Relaxed structures from a DFT study of these cases:
- the (321) surface of Mo (Im-3m)
- the (110) surface of Mo (Im-3m)

They can include metastable forms and reference structures, such as a clean host or a free molecule. Learned potentials proposed many of the starting structures, and made any amorphous part.

A slab (Mo7), relaxed in rev-vdW-DF2 with the first atom held:
7
Lattice="2.7269 0 0 -0.909 2.5709 0 0 0 27" pbc="T T F"
Mo 0 0 12.679
Mo 0.909 1.285 6.087
Mo -0.908 2.571 8.215
Mo 0.909 1.285 10.451
Mo 0.908 1.286 14.907
Mo 2.726 0.002 17.143
Mo 0.908 1.287 19.271

A slab (Mo16), relaxed in rev-vdW-DF2 with the first 4 atoms held:
16
Lattice="2.7269 0 0 -0.909 6.802 0 0 0 26" pbc="T T F"
Mo 1.818 2.429 11.049
Mo 0.909 4.859 11.891
Mo 0.909 0.486 12.732
Mo 0 2.915 13.574
Mo 0.037 1.484 6.192
Mo 1.867 3.89 6.929
Mo 0.921 6.304 7.642
Mo 0.888 1.936 8.506
Mo -0.021 4.371 9.346
Mo 1.798 6.799 10.196
Mo 1.838 5.348 14.427
Mo 1.839 0.974 15.277
Mo 0.93 3.409 16.117
Mo -0.011 5.843 16.981
Mo -0.047 1.454 17.695
Mo 1.783 3.861 18.431
